Relaxed structures from a DFT study of these cases:
- bis(ethylcyclopentadienyl)ruthenium adsorbed on a full inhibitor layer of benzotriazole (bound by benzotriazole + OH* → C6H4N3* + H2O; 2.1 per nm²), less one molecule per cell, on amorphous SiO2 with 4.1 OH per nm²
- the reaction O-H* + Ru(EtCp)2 → O-Ru(EtCp)* + EtCpH (Ru(EtCp)2 = bis(ethylcyclopentadienyl)ruthenium) at a full inhibitor layer of benzotriazole (bound by benzotriazole + OH* → C6H4N3* + H2O; 2.1 per nm²), less one molecule per cell, on amorphous SiO2 with 4.1 OH per nm²
- the reaction [C6H4N3]* + Ru(EtCp)2 → EtCp* + [C6H4N3]Ru(EtCp) (Ru(EtCp)2 = bis(ethylcyclopentadienyl)ruthenium) at a full inhibitor layer of benzotriazole (bound by benzotriazole + OH* → C6H4N3* + H2O; 2.1 per nm²) on amorphous SiO2 with 4.1 OH per nm²
- the reaction [C6H4N3]* + Ru(EtCp)2 → EtCp* + [C6H4N3]Ru(EtCp) (Ru(EtCp)2 = bis(ethylcyclopentadienyl)ruthenium) at a full inhibitor layer of benzotriazole (bound by benzotriazole + OH* → C6H4N3* + H2O; 2.1 per nm²), less one molecule per cell, on amorphous SiO2 with 4.1 OH per nm²
- the reaction O-H* + Ru(EtCp)2 → O-Ru(EtCp)* + EtCpH (Ru(EtCp)2 = bis(ethylcyclopentadienyl)ruthenium) at a full inhibitor layer of benzotriazole (bound by benzotriazole + OH* → C6H4N3* + H2O; 2.1 per nm²) on amorphous SiO2 with 4.1 OH per nm²
- bis(ethylcyclopentadienyl)ruthenium adsorbed on a full inhibitor layer of benzotriazole (bound by benzotriazole + OH* → C6H4N3* + H2O; 2.1 per nm²) on amorphous SiO2 with 4.1 OH per nm²

They can include metastable forms and reference structures, such as a clean host or a free molecule. Learned potentials proposed many of the starting structures, and made any amorphous part.

A slab (C26H36N6O58RuSi29), relaxed in r2SCAN+rVV10 with the first 34 atoms held:
156
Lattice="12.0481 0 0 -0.1842 12.0409 0 0 0 30" pbc="T T F"
H 6.495 8.504 6
H 1.397 2.37 6.221
H 5.891 4.253 6.189
H 11.44 11.547 6.236
O 0.269 11.591 6.618
O 0.771 2.226 6.933
O 8.161 3.645 7.092
H 10.633 4.226 7.212
Si 6.606 3.958 7.436
Si 6.571 8.685 7.449
Si 0.771 0.764 7.654
O 7.192 10.182 7.744
H 2.94 4.14 7.884
Si 9.444 3.98 8.027
O 5.941 2.668 8.148
O 7.549 7.546 8.092
O 5.076 8.57 8.086
O 2.237 0.405 8.21
O 6.488 5.182 8.481
O 9.145 0.083 8.704
O 11.695 0.874 8.784
O 9.067 5.368 8.81
O 3.884 10.753 8.875
O 9.703 2.679 8.951
Si 7.654 6.183 8.968
Si 7.948 10.878 9.001
Si 3.326 0.06 9.346
Si 10.2 1.178 9.301
Si 4.285 9.267 9.312
O 8.806 9.659 9.647
O 2.968 8.441 9.835
O 6.863 11.426 10.101
O 5.329 9.28 10.562
O 2.308 11.819 10.685
Si 3.01 4.304 9.331
O 3.007 5.898 9.474
O 4.467 1.165 9.655
Si 5.355 2.514 9.662
O 4.379 3.749 9.985
O 1.797 3.61 10.154
O 7.31 6.445 10.524
Si 2.843 7.027 10.587
O 6.516 2.604 10.801
O 10.343 1.112 10.9
Si 9.203 9.48 11.214
O 1.404 6.797 11.303
O 11.715 3.313 11.536
O 10.68 10.023 11.496
O 4.13 7.038 11.59
O 9.01 3.195 11.745
Si 1.286 3.335 11.669
O 9.022 7.961 11.715
Si 7.108 11.476 11.715
Si 10.433 2.401 11.883
Si 7.679 7.088 11.949
Si 4.974 8.4 11.92
Si 7.595 2.422 11.994
Si 2 0.303 12.131
O 7.964 0.852 12.06
O 8.169 10.342 12.093
O 1.936 1.936 12.208
O 0.324 11.81 12.339
O 6.413 7.95 12.52
O 1.687 4.586 12.654
Si 1.171 6.134 12.776
Si 11.425 10.608 12.806
O 5.879 11.303 12.756
O 3.999 9.263 12.874
O 8.025 5.96 13.053
O 2.769 11.644 13.24
O 10.681 1.867 13.373
O 11.714 6.144 13.401
O 0.214 9.341 13.353
O 7.093 2.751 13.501
O 1.946 7.203 13.739
Si 3.358 10.305 13.94
O 10.367 11.276 13.861
Si 10.277 0.726 14.427
Si 1.15 8.495 14.371
Si 5.963 11.254 14.41
Si 8.532 5.906 14.579
O 8.798 1.076 14.926
Si 7.377 1.866 14.856
O 9.717 6.96 14.871
O 2.267 9.539 14.868
O 4.531 10.738 14.946
O 6.261 0.721 14.962
O 9.076 4.471 15.028
Si 11.297 6.546 14.951
O 7.166 10.347 14.956
H 7.066 9.403 15.178
O 0.127 7.829 15.444
H 8.556 3.866 15.605
N 7.092 6.328 15.559
N 0.571 0.392 15.696
N 11.435 1.006 15.734
N 6.222 5.34 15.81
H 11.117 4.541 15.922
N 6.661 7.553 15.855
H 9.866 9.484 15.923
H 6.735 3.675 16.027
O 11.625 5.361 15.994
O 7.313 2.872 16.122
C 5.145 5.959 16.32
C 5.428 7.351 16.37
H 3.261 0.12 16.587
C 1.3 1.067 16.603
N 11.323 2.043 16.567
H 3.683 4.381 16.658
C 3.908 5.438 16.734
C 10.062 10.068 16.809
C 4.494 8.255 16.907
C 2.635 0.894 17.014
H 4.704 9.313 16.969
H 8.151 11.198 17.087
C 0.485 2.097 17.155
C 2.995 6.342 17.215
C 3.295 7.727 17.318
H 0.098 9.478 17.374
C 9.15 10.979 17.431
H 2.012 5.998 17.515
C 11.263 10.061 17.586
H 2.538 8.389 17.723
H 8.712 6.758 17.861
C 3.102 1.759 17.974
C 0.981 2.967 18.143
H 4.125 1.668 18.318
H 11.253 6.192 18.418
C 2.284 2.777 18.535
H 0.36 3.749 18.564
C 9.79 11.524 18.586
C 11.104 10.962 18.689
C 8.804 7.341 18.767
Ru 9.608 9.359 18.806
H 6.849 8.437 18.878
H 0.945 0.039 19.268
H 9.535 0.195 19.269
H 2.712 3.425 19.291
H 0.613 8.042 19.339
C 7.819 8.228 19.304
C 11.166 6.491 19.467
C 9.954 7.357 19.621
C 0.11 11.306 19.694
H 1.261 6.461 19.819
C 0.415 7.144 19.927
H 0.747 10.43 19.85
H 11.003 5.568 20.04
C 8.358 8.804 20.496
C 9.67 8.267 20.691
H 11.242 0.689 20.908
H 0.367 7.439 20.977
C 11.61 11.796 21.028
H 7.867 9.527 21.131
H 10.335 8.511 21.507
H 10.929 11.058 21.458
H 0.37 11.98 21.737

A slab (C12H18N6O58Si29), relaxed in r2SCAN+rVV10 with the first 34 atoms held:
123
Lattice="12.0481 0 0 -0.1842 12.0409 0 0 0 27.5" pbc="T T F"
H 6.495 8.504 6
H 1.397 2.37 6.221
H 5.891 4.253 6.189
H 11.44 11.547 6.235
O 0.269 11.591 6.618
O 0.771 2.226 6.933
O 8.161 3.645 7.092
H 10.633 4.226 7.212
Si 6.606 3.958 7.436
Si 6.571 8.685 7.449
Si 0.771 0.764 7.654
O 7.192 10.182 7.743
H 2.94 4.14 7.884
Si 9.444 3.98 8.027
O 5.941 2.668 8.148
O 7.549 7.546 8.092
O 5.076 8.57 8.086
O 2.237 0.405 8.21
O 6.488 5.182 8.481
O 9.145 0.083 8.704
O 11.695 0.874 8.784
O 9.067 5.368 8.81
O 3.884 10.753 8.875
O 9.703 2.679 8.951
Si 7.654 6.183 8.968
Si 7.948 10.878 9
Si 3.326 0.06 9.347
Si 10.2 1.178 9.301
Si 4.285 9.267 9.312
O 8.806 9.659 9.647
O 2.968 8.441 9.835
O 6.863 11.426 10.101
O 5.329 9.28 10.562
O 2.308 11.819 10.685
Si 3.009 4.305 9.332
O 3.006 5.899 9.475
O 4.466 1.165 9.656
Si 5.355 2.515 9.661
O 4.379 3.749 9.986
O 1.798 3.612 10.157
O 7.31 6.448 10.523
Si 2.846 7.028 10.589
O 6.517 2.605 10.799
O 10.346 1.111 10.9
Si 9.208 9.482 11.213
O 1.409 6.8 11.311
O 11.717 3.313 11.542
O 10.685 10.026 11.49
O 4.135 7.037 11.589
O 9.013 3.194 11.742
Si 1.288 3.337 11.673
O 9.026 7.962 11.712
Si 7.11 11.475 11.716
Si 10.435 2.401 11.883
Si 7.683 7.09 11.948
Si 4.977 8.4 11.919
Si 7.597 2.424 11.99
Si 2.003 0.304 12.132
O 7.964 0.854 12.06
O 8.176 10.344 12.092
O 1.938 1.938 12.21
O 0.326 11.814 12.355
O 6.417 7.952 12.52
O 1.687 4.587 12.659
Si 1.174 6.138 12.783
Si 11.428 10.603 12.806
O 5.886 11.296 12.761
O 4 9.263 12.871
O 8.033 5.961 13.048
O 2.776 11.649 13.239
O 0.224 9.338 13.342
O 10.68 1.86 13.372
O 11.717 6.151 13.406
O 7.1 2.758 13.497
O 1.949 7.205 13.75
Si 3.365 10.307 13.937
O 10.358 11.259 13.861
Si 10.266 0.713 14.413
Si 1.152 8.501 14.376
Si 5.969 11.263 14.417
Si 8.543 5.902 14.573
O 8.792 1.067 14.926
Si 7.376 1.87 14.852
O 9.718 6.962 14.875
O 2.272 9.548 14.865
O 4.54 10.732 14.945
O 6.247 0.738 14.951
O 9.091 4.465 15.011
Si 11.3 6.559 14.956
O 7.182 10.384 14.987
H 7.1 9.432 15.166
O 0.123 7.849 15.448
N 7.097 6.313 15.549
H 8.573 3.862 15.591
N 11.419 0.954 15.735
N 0.501 0.241 15.764
N 6.219 5.326 15.773
H 11.14 4.55 15.913
N 6.669 7.536 15.856
H 6.745 3.681 16.012
O 11.634 5.376 16.001
O 7.323 2.878 16.117
C 5.137 5.944 16.273
C 5.426 7.333 16.347
N 11.394 2.064 16.481
C 1.279 0.925 16.621
H 3.667 4.367 16.574
C 3.893 5.422 16.666
H 2.971 11.865 16.695
C 4.488 8.233 16.882
H 4.703 9.289 16.96
C 2.595 0.678 17.053
C 0.554 2.064 17.074
C 2.979 6.324 17.149
C 3.282 7.706 17.272
H 1.991 5.979 17.432
H 2.521 8.366 17.67
C 3.133 1.582 17.935
C 1.12 2.972 17.988
H 4.148 1.441 18.288
H 0.566 3.834 18.335
C 2.402 2.708 18.403
H 2.884 3.381 19.102

A slab (C12H18N6O58Si29), relaxed in r2SCAN+rVV10 with the first 34 atoms held:
123
Lattice="12.0481 0 0 -0.1842 12.0409 0 0 0 27.5" pbc="T T F"
H 6.495 8.504 6
H 1.397 2.37 6.221
H 5.891 4.253 6.189
H 11.44 11.547 6.235
O 0.269 11.591 6.618
O 0.771 2.226 6.933
O 8.161 3.645 7.092
H 10.633 4.226 7.212
Si 6.606 3.958 7.436
Si 6.571 8.685 7.449
Si 0.771 0.764 7.654
O 7.192 10.182 7.743
H 2.94 4.14 7.884
Si 9.444 3.98 8.027
O 5.941 2.668 8.148
O 7.549 7.546 8.092
O 5.076 8.57 8.086
O 2.237 0.405 8.21
O 6.488 5.182 8.481
O 9.145 0.083 8.704
O 11.695 0.874 8.784
O 9.067 5.368 8.81
O 3.884 10.753 8.875
O 9.703 2.679 8.951
Si 7.654 6.183 8.968
Si 7.948 10.878 9
Si 3.326 0.06 9.347
Si 10.2 1.178 9.301
Si 4.285 9.267 9.312
O 8.806 9.659 9.647
O 2.968 8.441 9.835
O 6.863 11.426 10.101
O 5.329 9.28 10.562
O 2.308 11.819 10.685
Si 3.007 4.3 9.331
O 3 5.895 9.47
O 4.468 1.165 9.657
Si 5.357 2.515 9.668
O 4.379 3.75 9.985
O 1.798 3.599 10.157
O 7.302 6.463 10.518
Si 2.847 7.025 10.585
O 6.498 2.607 10.838
O 10.335 1.099 10.901
Si 9.23 9.491 11.207
O 1.411 6.792 11.307
O 10.71 10.023 11.494
O 11.723 3.287 11.557
O 4.142 7.029 11.577
O 9.009 3.186 11.736
Si 1.297 3.323 11.676
O 9.033 7.973 11.7
Si 7.107 11.456 11.714
Si 10.431 2.385 11.885
Si 7.676 7.124 11.932
Si 4.967 8.403 11.916
Si 7.594 2.414 12.017
Si 2.013 0.291 12.141
O 7.929 0.843 12.09
O 8.205 10.358 12.086
O 1.946 1.926 12.217
O 0.338 11.802 12.393
O 6.413 7.979 12.517
O 1.7 4.578 12.653
O 5.88 11.218 12.736
Si 1.185 6.128 12.78
Si 11.424 10.595 12.832
O 3.965 9.245 12.855
O 8.029 6.007 13.035
O 2.788 11.64 13.249
O 10.618 1.864 13.387
O 11.733 6.124 13.415
O 0.194 9.322 13.391
O 7.219 2.782 13.562
O 1.957 7.202 13.739
Si 3.367 10.288 13.943
O 10.333 11.26 13.857
H 8.765 3.792 14.154
Si 10.253 0.705 14.44
Si 1.153 8.481 14.395
Si 5.985 11.215 14.392
Si 8.589 5.914 14.537
O 9.131 4.422 14.791
O 6.256 0.701 14.865
Si 7.368 1.85 14.94
O 9.768 6.922 14.944
O 2.272 9.534 14.874
O 4.563 10.68 14.936
O 8.802 1.059 15.011
Si 11.346 6.495 14.982
O 7.213 10.365 14.969
H 7.164 9.415 15.169
O 0.166 7.787 15.479
N 7.191 6.305 15.57
N 11.486 0.925 15.693
N 0.421 0.03 15.845
N 6.283 5.348 15.774
H 11.286 4.421 15.89
N 6.81 7.54 15.901
O 11.687 5.296 15.999
H 6.829 3.682 16.077
O 7.153 2.764 16.223
N 11.663 2.109 16.291
C 5.224 5.995 16.29
C 5.564 7.371 16.393
H 3.689 4.475 16.546
C 1.308 0.67 16.625
C 3.957 5.517 16.664
C 0.803 1.972 16.907
C 4.663 8.297 16.947
H 2.76 11.305 16.889
C 2.558 0.249 17.115
H 4.924 9.34 17.054
C 3.078 6.445 17.162
C 3.435 7.811 17.32
H 2.074 6.14 17.433
C 1.53 2.877 17.701
H 2.699 8.49 17.734
C 3.259 1.153 17.872
H 1.141 3.863 17.92
C 2.748 2.446 18.166
H 4.236 0.885 18.256
H 3.35 3.11 18.775

A slab (C26H36N6O58RuSi29), relaxed in r2SCAN+rVV10 with the first 34 atoms held:
156
Lattice="12.0481 0 0 -0.1842 12.0409 0 0 0 30" pbc="T T F"
H 6.495 8.504 6
H 1.397 2.37 6.221
H 5.891 4.253 6.189
H 11.44 11.547 6.235
O 0.269 11.591 6.618
O 0.771 2.226 6.933
O 8.161 3.645 7.092
H 10.633 4.226 7.212
Si 6.606 3.958 7.436
Si 6.571 8.685 7.449
Si 0.771 0.764 7.654
O 7.192 10.182 7.744
H 2.94 4.14 7.884
Si 9.444 3.98 8.027
O 5.941 2.668 8.148
O 7.549 7.546 8.092
O 5.076 8.57 8.086
O 2.237 0.405 8.21
O 6.488 5.182 8.481
O 9.145 0.083 8.704
O 11.695 0.874 8.784
O 9.067 5.368 8.81
O 3.884 10.753 8.875
O 9.703 2.679 8.951
Si 7.654 6.183 8.968
Si 7.948 10.878 9.001
Si 3.326 0.06 9.346
Si 10.2 1.178 9.301
Si 4.285 9.267 9.312
O 8.806 9.659 9.647
O 2.968 8.441 9.835
O 6.863 11.426 10.101
O 5.329 9.28 10.562
O 2.308 11.819 10.685
Si 3.014 4.295 9.335
O 3.016 5.891 9.467
O 4.477 1.16 9.66
Si 5.369 2.51 9.672
O 4.386 3.741 9.992
O 1.801 3.599 10.159
O 7.287 6.472 10.51
Si 2.852 7.021 10.581
O 6.538 2.607 10.821
O 10.33 1.1 10.905
Si 9.224 9.474 11.201
O 1.419 6.784 11.3
O 10.711 10.005 11.431
O 11.743 3.26 11.592
O 4.148 7.027 11.574
Si 1.32 3.32 11.687
O 9.027 7.958 11.703
Si 7.108 11.445 11.716
Si 10.473 2.336 11.942
O 9.039 3.149 11.891
Si 7.659 7.124 11.927
Si 4.962 8.404 11.914
Si 7.583 2.389 12.046
Si 2.016 0.297 12.141
O 7.947 0.825 12.081
O 8.199 10.338 12.086
O 1.99 1.93 12.218
O 0.319 11.838 12.317
O 6.411 7.993 12.517
O 1.735 4.578 12.649
Si 11.448 10.597 12.742
O 5.883 11.231 12.749
Si 1.191 6.12 12.776
O 3.958 9.247 12.849
O 7.968 5.977 13.012
O 0.302 9.366 13.254
O 2.77 11.626 13.257
O 10.732 1.788 13.434
O 11.749 6.113 13.4
O 7.089 2.722 13.557
O 1.965 7.2 13.735
O 10.34 11.199 13.79
H 9.058 3.803 13.914
Si 3.36 10.278 13.948
Si 1.149 8.499 14.332
Si 10.242 0.624 14.43
Si 5.984 11.201 14.406
Si 8.604 5.844 14.474
O 9.046 4.321 14.73
O 9.77 6.871 14.841
O 6.247 0.666 14.944
O 8.781 1.032 14.923
Si 7.347 1.838 14.939
O 2.268 9.523 14.882
O 4.564 10.65 14.942
Si 11.368 6.48 14.99
H 7.205 9.371 15.012
O 7.217 10.343 14.969
O 0.077 7.904 15.373
N 0.602 0.559 15.57
H 1.944 5.426 15.584
N 7.332 6.272 15.663
N 11.341 0.62 15.833
N 7.035 7.553 15.879
O 11.703 5.336 15.983
H 1.61 2.858 16.157
O 7.156 2.68 16.275
H 7.14 3.658 16.333
H 3.485 4.927 16.293
H 3.297 0.205 16.421
C 2.397 4.992 16.47
N 6.948 5.423 16.615
C 1.147 0.262 16.764
C 1.794 3.664 16.852
C 2.492 0.095 17.137
N 10.971 0.36 17.085
H 9.37 4.274 17.106
C 6.411 7.547 17.072
H 1.656 7.748 17.157
H 9.389 6.948 17.273
C 6.352 6.204 17.534
H 3.327 7.442 17.541
H 5.993 9.635 17.504
C 0.094 0.135 17.712
C 2.071 5.756 17.737
Ru 0.087 4.691 17.942
C 2.3 7.225 17.868
C 5.948 8.614 17.862
C 9.929 4.374 18.022
H 11.483 8.093 17.998
C 1.87 3.51 18.247
C 9.671 6.958 18.327
H 10.054 9.081 18.302
H 10.472 2.266 18.428
C 2.548 11.834 18.455
C 10.567 8.161 18.586
C 10.539 3.307 18.701
C 10.251 5.625 18.677
H 1.774 2.587 18.801
C 2.042 4.823 18.806
C 5.83 5.886 18.799
H 3.57 11.697 18.789
H 8.733 7.073 18.887
H 5.789 4.862 19.148
C 5.477 8.288 19.109
C 0.178 11.872 19.059
C 2.078 7.787 19.263
H 2.202 8.872 19.263
C 1.498 11.703 19.403
C 5.421 6.945 19.571
H 1.069 7.566 19.612
H 10.84 8.245 19.641
C 11.301 3.877 19.773
C 11.097 5.297 19.769
H 5.128 9.073 19.768
H 11.425 11.768 19.78
H 2.115 5.053 19.86
H 2.783 7.367 19.983
H 1.753 11.46 20.428
H 11.898 3.327 20.485
H 11.516 5.996 20.477
H 5.044 6.758 20.569

A slab (C19H26N6O58RuSi29), relaxed in r2SCAN+rVV10 with the first 34 atoms held:
139
Lattice="12.0481 0 0 -0.1842 12.0409 0 0 0 30" pbc="T T F"
H 6.495 8.504 6
H 1.397 2.37 6.221
H 5.891 4.253 6.189
H 11.44 11.547 6.235
O 0.269 11.591 6.618
O 0.771 2.226 6.933
O 8.161 3.645 7.092
H 10.633 4.226 7.212
Si 6.606 3.958 7.436
Si 6.571 8.685 7.449
Si 0.771 0.764 7.654
O 7.192 10.182 7.744
H 2.94 4.14 7.884
Si 9.444 3.98 8.027
O 5.941 2.668 8.148
O 7.549 7.546 8.092
O 5.076 8.57 8.086
O 2.237 0.405 8.21
O 6.488 5.182 8.481
O 9.145 0.083 8.704
O 11.695 0.874 8.784
O 9.067 5.368 8.81
O 3.884 10.753 8.875
O 9.703 2.679 8.951
Si 7.654 6.183 8.968
Si 7.948 10.878 9.001
Si 3.326 0.06 9.346
Si 10.2 1.178 9.301
Si 4.285 9.267 9.312
O 8.806 9.659 9.647
O 2.968 8.441 9.835
O 6.863 11.426 10.101
O 5.329 9.28 10.562
O 2.308 11.819 10.685
Si 3.003 4.305 9.333
O 3.02 5.901 9.459
O 4.474 1.161 9.657
Si 5.357 2.515 9.671
O 4.372 3.743 9.988
O 1.784 3.635 10.167
O 7.301 6.455 10.521
Si 2.854 7.023 10.579
O 6.496 2.616 10.85
O 10.321 1.088 10.906
Si 9.229 9.478 11.201
O 1.417 6.802 11.29
O 10.719 10.004 11.438
O 11.723 3.258 11.576
O 4.147 7.027 11.576
O 9.017 3.175 11.737
Si 1.294 3.339 11.689
O 9.016 7.965 11.713
Si 7.108 11.444 11.71
Si 10.432 2.363 11.907
Si 7.657 7.117 11.94
Si 4.954 8.409 11.916
Si 7.601 2.417 12.022
Si 2.008 0.316 12.134
O 7.898 0.839 12.113
O 8.225 10.366 12.082
O 1.982 1.948 12.197
O 0.316 11.847 12.336
O 6.401 7.984 12.52
O 1.661 4.602 12.664
O 5.877 11.164 12.714
Si 1.155 6.158 12.766
O 3.929 9.247 12.839
Si 11.435 10.608 12.755
O 7.976 5.992 13.059
O 11.686 6.242 13.333
O 0.262 9.372 13.3
O 2.766 11.649 13.252
O 10.592 1.85 13.42
O 7.262 2.785 13.586
O 1.944 7.209 13.742
O 10.333 11.234 13.795
Si 3.341 10.291 13.935
Si 10.243 0.659 14.437
H 8.619 3.815 14.404
Si 1.14 8.506 14.357
Si 5.976 11.159 14.367
Si 8.529 6.003 14.566
O 6.232 0.658 14.811
Si 7.356 1.785 14.919
O 9.048 4.504 14.941
Si 11.294 6.56 14.922
O 9.703 7.034 14.87
O 2.246 9.555 14.878
O 4.555 10.646 14.92
O 8.782 0.983 15.021
O 7.196 10.308 14.957
H 7.092 9.371 15.204
N 0.652 1.143 15.392
O 0.09 7.886 15.413
N 7.126 6.344 15.61
N 11.462 0.75 15.721
O 11.55 5.321 15.844
H 3.446 1.233 15.898
N 6.313 5.316 15.882
N 6.624 7.552 15.872
H 6.832 3.633 16.073
O 7.084 2.688 16.202
C 1.41 0.628 16.375
C 5.198 5.886 16.368
C 5.399 7.295 16.379
C 2.799 0.698 16.583
H 3.825 4.238 16.731
C 3.982 5.308 16.774
N 11.162 12.034 16.816
Ru 10.256 4.209 16.905
C 4.399 8.16 16.857
H 4.539 9.232 16.877
C 3.003 6.175 17.189
C 3.218 7.579 17.246
C 0.38 11.943 17.264
H 2.027 5.789 17.459
H 2.407 8.213 17.587
C 3.295 0.027 17.673
H 9.259 1.644 17.82
H 10.639 7.264 17.829
H 4.361 0.04 17.862
C 9.608 2.604 18.165
H 11.833 2.312 18.293
H 7.752 3.832 18.26
C 10.979 2.962 18.418
C 8.818 3.757 18.406
C 0.908 11.271 18.381
H 8.322 6.438 18.527
C 2.268 11.344 18.56
C 11.027 4.329 18.833
C 9.679 4.845 18.797
C 10.271 7.312 18.856
H 9.848 8.304 19.016
H 11.919 4.888 19.073
C 9.225 6.233 19.113
H 0.266 10.719 19.056
H 2.722 10.835 19.402
H 11.127 7.202 19.524
H 8.914 6.264 20.165

A slab (C12H18N6O58Si29), relaxed in r2SCAN+rVV10 with the first 34 atoms held:
123
Lattice="12.0481 0 0 -0.1842 12.0409 0 0 0 27.5" pbc="T T F"
H 6.495 8.504 6
H 1.397 2.37 6.221
H 5.891 4.253 6.189
H 11.44 11.547 6.235
O 0.269 11.591 6.618
O 0.771 2.226 6.933
O 8.161 3.645 7.092
H 10.633 4.226 7.212
Si 6.606 3.958 7.436
Si 6.571 8.685 7.449
Si 0.771 0.764 7.654
O 7.192 10.182 7.743
H 2.94 4.14 7.884
Si 9.444 3.98 8.027
O 5.941 2.668 8.148
O 7.549 7.546 8.092
O 5.076 8.57 8.086
O 2.237 0.405 8.21
O 6.488 5.182 8.481
O 9.145 0.083 8.704
O 11.695 0.874 8.784
O 9.067 5.368 8.81
O 3.884 10.753 8.875
O 9.703 2.679 8.951
Si 7.654 6.183 8.968
Si 7.948 10.878 9
Si 3.326 0.06 9.347
Si 10.2 1.178 9.301
Si 4.285 9.267 9.312
O 8.806 9.659 9.647
O 2.968 8.441 9.835
O 6.863 11.426 10.101
O 5.329 9.28 10.562
O 2.308 11.819 10.685
Si 3.008 4.296 9.33
O 3.002 5.891 9.466
O 4.469 1.165 9.656
Si 5.36 2.515 9.672
O 4.382 3.75 9.985
O 1.8 3.585 10.148
O 7.301 6.457 10.52
Si 2.849 7.022 10.579
O 10.33 1.098 10.9
O 6.495 2.607 10.85
Si 9.226 9.483 11.209
O 1.411 6.789 11.295
O 11.722 3.285 11.55
O 10.711 9.997 11.5
O 4.143 7.028 11.574
O 9.006 3.183 11.749
Si 1.297 3.314 11.668
O 9.023 7.965 11.703
Si 7.104 11.454 11.715
Si 10.431 2.383 11.885
Si 7.66 7.127 11.935
Si 4.959 8.406 11.915
Si 7.591 2.409 12.032
Si 2.005 0.282 12.142
O 7.926 0.84 12.095
O 8.205 10.358 12.085
O 1.94 1.916 12.215
O 0.328 11.793 12.375
O 6.407 7.995 12.508
O 1.714 4.57 12.634
O 5.871 11.221 12.731
Si 1.195 6.117 12.766
Si 11.431 10.578 12.83
O 3.954 9.247 12.851
O 7.977 6.019 13.06
O 2.763 11.623 13.261
O 10.63 1.852 13.38
O 11.742 6.104 13.391
O 0.22 9.32 13.392
O 7.224 2.773 13.585
O 1.966 7.186 13.73
O 10.344 11.243 13.858
Si 3.358 10.277 13.953
H 8.708 3.79 14.14
Si 10.269 0.693 14.432
Si 1.163 8.46 14.397
Si 5.982 11.204 14.388
Si 8.585 5.907 14.538
O 9.097 4.403 14.782
O 6.272 0.682 14.88
O 9.783 6.906 14.904
O 2.29 9.497 14.897
O 7.194 10.318 14.946
O 4.558 10.676 14.937
O 8.816 1.038 14.998
Si 7.382 1.832 14.962
Si 11.356 6.466 14.959
H 7.105 9.355 15.061
O 0.169 7.757 15.466
N 11.511 0.929 15.673
N 7.273 6.307 15.674
H 11.31 4.369 15.839
N 6.724 7.519 15.759
N 0.419 0.018 15.873
O 11.675 5.258 15.967
N 11.709 2.133 16.224
O 7.155 2.685 16.279
H 7.128 3.665 16.34
N 6.797 5.396 16.521
C 1.313 0.668 16.638
C 5.81 7.392 16.742
C 0.839 1.993 16.859
H 4.859 9.34 16.921
H 2.716 11.268 16.992
C 2.54 0.232 17.17
C 5.86 6.056 17.223
C 4.911 8.325 17.29
C 1.581 2.914 17.619
H 1.226 3.924 17.777
C 3.252 1.146 17.904
C 2.775 2.466 18.126
H 4.211 0.866 18.323
C 5.036 5.618 18.271
C 4.101 7.874 18.303
H 5.105 4.605 18.642
H 3.38 3.139 18.721
C 4.166 6.541 18.792
H 3.386 8.552 18.752
H 3.511 6.258 19.607
